Relaxed structures: Pm-3m ScPt3(100) on P-42m AgIn5Se8(001)

4 cells of ScPt3(100) on 2 of AgIn5Se8(001), with [011] along [010]; the film is strained by +3.4% and +3.4% in the plane and −3.3% along its normal. The learned potential PET-MAD placed the film on the substrate, for up to three pairs of terminations. DFT then relaxed up to 6 Å on each side of the interface, with the rest of the substrate held and the rest of the film rigid, and the same atoms of each slab alone.

The interface (4 Ag, 20 In, 36 Pt, 12 Sc and 32 Se atoms), relaxed in r2SCAN+rVV10:
104
Lattice="0 5.8092 0 -11.6184 0 0 0 0 46.08" pbc="T T F"
Ag -0.003 0.003 6.709
Se -7.252 1.457 6.847
Se -4.375 4.37 6.842
Se -1.731 1.735 6.906
Se -9.887 4.085 6.905
In -5.807 2.91 8.348
In -8.605 0.021 8.404
In -3.013 5.795 8.401
In -11.617 2.909 8.451
Se -10.284 1.287 10.08
Se -4.516 1.35 10.101
Se -7.105 4.465 10.103
Se -1.339 4.527 10.079
In -8.714 2.905 11.413
In -2.905 2.905 11.413
Se -7.115 1.306 12.72
Se -1.306 1.306 12.72
Se -10.313 4.504 12.72
Se -4.504 4.504 12.72
In -8.714 0 14.401
In -2.905 0 14.401
In -5.809 2.905 14.401
In 0 2.905 14.401
Se -10.017 1.601 15.916
Se -4.208 1.601 15.916
Se -7.41 4.208 15.916
Se -1.601 4.208 15.916
Ag -5.809 0 17.28
Ag 0 0 17.28
Se -7.41 1.601 18.643
Se -1.601 1.601 18.643
Se -10.017 4.208 18.643
Se -4.208 4.208 18.643
In -8.714 0 20.158
In -2.905 0 20.158
In -5.809 2.905 20.158
In 0 2.905 20.158
Se -10.313 1.306 21.839
Se -4.504 1.306 21.839
Se -7.115 4.504 21.839
Se -1.306 4.504 21.839
In -8.714 2.905 23.146
In -2.905 2.905 23.146
Se -4.701 4.448 24.163
Se -10.21 4.318 24.647
Se -7.173 1.458 24.674
Se -1.288 1.519 24.787
In -3.288 0.099 25.634
In -6.317 3.444 26.21
In -8.553 5.493 26.252
Se -4.399 1.874 27.183
In -1.388 2.283 27.447
Ag -6.073 5.632 27.863
Se -2.591 4.794 27.962
Se -10.66 5.427 28.036
Se -8.32 2.514 28.336
Sc -4.046 1.322 29.869
Pt -1.118 1.339 29.889
Pt -4.116 4.279 29.851
Sc -9.849 1.196 30.015
Pt -6.957 1.252 30.022
Pt -9.743 4.096 29.955
Sc -6.926 4.15 30.048
Sc -1.007 4.149 29.982
Pt -5.407 2.758 31.801
Pt -2.569 2.756 31.776
Pt -11.277 5.596 31.823
Pt -5.454 5.683 31.804
Pt -2.55 5.665 31.777
Pt -11.268 2.699 31.875
Pt -8.381 2.734 31.899
Pt -8.369 5.618 31.918
Sc -3.993 1.289 33.747
Pt -1.1 1.269 33.739
Pt -3.99 4.205 33.73
Sc -9.815 1.27 33.79
Pt -6.888 1.3 33.752
Pt -9.837 4.18 33.771
Sc -6.876 4.188 33.769
Sc -1.129 4.182 33.752
Pt -11.262 2.727 35.633
Pt -8.357 2.728 35.633
Pt -5.453 2.727 35.633
Pt -2.548 2.728 35.633
Pt -11.261 5.633 35.633
Pt -8.357 5.632 35.633
Pt -5.452 5.633 35.633
Pt -2.548 5.632 35.633
Pt -6.905 1.273 37.529
Pt -1.096 1.273 37.529
Pt -9.81 4.178 37.529
Pt -4 4.178 37.529
Sc -9.804 1.277 37.597
Sc -3.995 1.277 37.597
Sc -6.899 4.182 37.597
Sc -1.09 4.182 37.597
Pt -11.259 2.726 39.356
Pt -8.352 2.729 39.356
Pt -5.45 2.726 39.356
Pt -2.543 2.729 39.356
Pt -11.257 5.634 39.356
Pt -8.354 5.631 39.356
Pt -5.447 5.634 39.356
Pt -2.545 5.631 39.356

The strained slab of Pm-3m ScPt3(100) alone (36 Pt and 12 Sc atoms), relaxed in r2SCAN+rVV10:
48
Lattice="0 5.8092 0 -11.6184 0 0 0 0 23.04" pbc="T T F"
Sc -9.782 1.283 6.876
Pt -6.876 1.284 6.888
Sc -3.972 1.283 6.876
Pt -1.067 1.284 6.888
Pt -9.782 4.188 6.888
Sc -6.875 4.187 6.877
Pt -3.972 4.188 6.888
Sc -1.066 4.186 6.877
Pt -11.233 2.736 8.716
Pt -8.329 2.736 8.715
Pt -5.424 2.736 8.716
Pt -2.52 2.736 8.715
Pt -11.233 5.641 8.715
Pt -8.329 5.64 8.715
Pt -5.424 5.64 8.715
Pt -2.519 5.64 8.714
Sc -9.781 1.283 10.636
Pt -6.877 1.283 10.627
Sc -3.971 1.283 10.636
Pt -1.067 1.283 10.627
Pt -9.781 4.188 10.627
Sc -6.876 4.188 10.636
Pt -3.972 4.188 10.627
Sc -1.067 4.188 10.636
Pt -11.234 2.735 12.515
Pt -8.329 2.736 12.514
Pt -5.425 2.735 12.515
Pt -2.519 2.736 12.514
Pt -11.233 5.641 12.514
Pt -8.329 5.64 12.515
Pt -5.424 5.641 12.514
Pt -2.52 5.64 12.515
Pt -6.877 1.281 14.41
Pt -1.068 1.281 14.41
Pt -9.782 4.186 14.41
Pt -3.972 4.186 14.41
Sc -9.776 1.285 14.478
Sc -3.967 1.285 14.478
Sc -6.871 4.19 14.478
Sc -1.062 4.19 14.478
Pt -11.231 2.734 16.238
Pt -8.324 2.737 16.237
Pt -5.421 2.734 16.238
Pt -2.514 2.737 16.237
Pt -11.228 5.641 16.237
Pt -8.326 5.639 16.238
Pt -5.419 5.641 16.237
Pt -2.517 5.639 16.238

The interface (4 Ag, 20 In, 36 Pt, 12 Sc and 32 Se atoms), relaxed in r2SCAN+rVV10:
104
Lattice="0 5.8092 0 -11.6184 0 0 0 0 46.08" pbc="T T F"
Ag -0.003 0.003 6.713
Se -4.375 4.37 6.846
Se -7.252 1.457 6.851
Se -1.731 1.735 6.91
Se -9.887 4.085 6.909
In -8.605 0.021 8.408
In -5.807 2.91 8.352
In -3.013 5.795 8.405
In -11.617 2.909 8.455
Se -10.284 1.287 10.084
Se -4.516 1.35 10.105
Se -7.105 4.465 10.107
Se -1.339 4.527 10.083
In -8.714 2.905 11.417
In -2.905 2.905 11.417
Se -7.115 1.306 12.724
Se -1.306 1.306 12.724
Se -10.313 4.504 12.724
Se -4.504 4.504 12.724
In -8.714 0 14.405
In -2.905 0 14.405
In -5.809 2.905 14.405
In 0 2.905 14.405
Se -10.017 1.601 15.92
Se -4.208 1.601 15.92
Se -7.41 4.208 15.92
Se -1.601 4.208 15.92
Ag -5.809 0 17.284
Ag 0 0 17.284
Se -7.41 1.601 18.647
Se -1.601 1.601 18.647
Se -10.017 4.208 18.647
Se -4.208 4.208 18.647
In -8.714 0 20.162
In -2.905 0 20.162
In -5.809 2.905 20.162
In 0 2.905 20.162
Se -10.313 1.306 21.843
Se -4.504 1.306 21.843
Se -7.115 4.504 21.843
Se -1.306 4.504 21.843
In -8.714 2.905 23.15
In -2.905 2.905 23.15
Se -1.23 1.351 24.411
Se -4.443 4.578 24.375
Se -7.155 1.519 24.686
Se -10.125 4.46 24.715
In -2.79 5.802 26.019
In -11.502 2.82 26.241
In -6.073 3.433 26.239
In -8.447 5.755 26.536
Se -4.305 1.656 27.361
Se -10.928 0.589 27.547
Se -1.968 3.817 27.514
Ag -6.076 5.587 27.947
Se -8.73 2.932 28.452
Pt -4.474 1.362 29.812
Pt -10.278 1.46 29.788
Pt -1.506 4.391 29.829
Pt -7.338 1.398 29.855
Pt -1.579 1.441 29.892
Pt -7.369 4.327 29.929
Pt -4.458 4.293 29.89
Pt -10.273 4.382 29.862
Sc -5.894 2.852 31.708
Pt -3.024 2.857 31.733
Sc -0.131 2.875 31.693
Sc -8.841 5.787 31.72
Pt -5.901 5.795 31.725
Sc -3.016 5.773 31.688
Pt -0.12 5.77 31.715
Pt -8.881 2.815 31.768
Pt -10.302 1.41 33.625
Pt -7.374 1.413 33.62
Pt -4.464 1.411 33.641
Pt -1.567 1.417 33.624
Pt -10.282 4.323 33.621
Pt -7.377 4.316 33.593
Pt -4.468 4.317 33.617
Pt -1.57 4.32 33.62
Pt -8.827 2.867 35.511
Sc -5.927 2.866 35.505
Pt -3.018 2.867 35.511
Sc -0.118 2.866 35.505
Sc -8.832 5.77 35.505
Pt -5.922 5.772 35.511
Sc -3.022 5.77 35.505
Pt -0.113 5.772 35.511
Pt -7.376 1.416 37.45
Pt -1.567 1.416 37.45
Pt -10.281 4.321 37.45
Pt -4.471 4.321 37.45
Pt -10.279 1.419 37.45
Pt -4.47 1.419 37.45
Pt -7.374 4.323 37.45
Pt -1.565 4.323 37.45
Pt -8.828 2.871 39.301
Sc -5.924 2.868 39.343
Pt -3.018 2.871 39.301
Sc -0.115 2.868 39.343
Sc -8.829 5.773 39.343
Pt -5.923 5.775 39.301
Sc -3.02 5.773 39.343
Pt -0.114 5.775 39.301

The strained slab of Pm-3m ScPt3(100) alone (36 Pt and 12 Sc atoms), relaxed in r2SCAN+rVV10:
48
Lattice="0 5.8092 0 -11.6184 0 0 0 0 23.04" pbc="T T F"
Pt -10.267 1.439 6.79
Pt -7.362 1.439 6.79
Pt -4.458 1.439 6.79
Pt -1.553 1.439 6.79
Pt -10.267 4.344 6.79
Pt -7.362 4.344 6.79
Pt -4.458 4.344 6.79
Pt -1.553 4.344 6.79
Pt -8.815 2.891 8.626
Sc -5.91 2.891 8.58
Pt -3.005 2.891 8.625
Sc -0.101 2.891 8.58
Sc -8.815 5.796 8.581
Pt -5.91 5.796 8.626
Sc -3.006 5.796 8.58
Pt -0.101 5.796 8.625
Pt -10.267 1.44 10.523
Pt -7.362 1.438 10.523
Pt -4.457 1.439 10.523
Pt -1.553 1.438 10.523
Pt -10.267 4.343 10.523
Pt -7.362 4.344 10.523
Pt -4.458 4.343 10.523
Pt -1.553 4.344 10.523
Pt -8.813 2.892 12.409
Sc -5.913 2.89 12.403
Pt -3.004 2.892 12.409
Sc -0.103 2.89 12.403
Sc -8.817 5.795 12.403
Pt -5.908 5.796 12.409
Sc -3.008 5.795 12.403
Pt -0.099 5.796 12.409
Pt -10.265 1.443 14.348
Pt -7.362 1.44 14.348
Pt -4.455 1.443 14.348
Pt -1.553 1.44 14.348
Pt -10.267 4.345 14.348
Pt -7.36 4.348 14.348
Pt -4.457 4.345 14.348
Pt -1.551 4.348 14.348
Pt -8.813 2.895 16.199
Sc -5.91 2.893 16.241
Pt -3.004 2.895 16.199
Sc -0.101 2.893 16.241
Sc -8.815 5.797 16.241
Pt -5.909 5.8 16.199
Sc -3.006 5.797 16.241
Pt -0.1 5.8 16.199
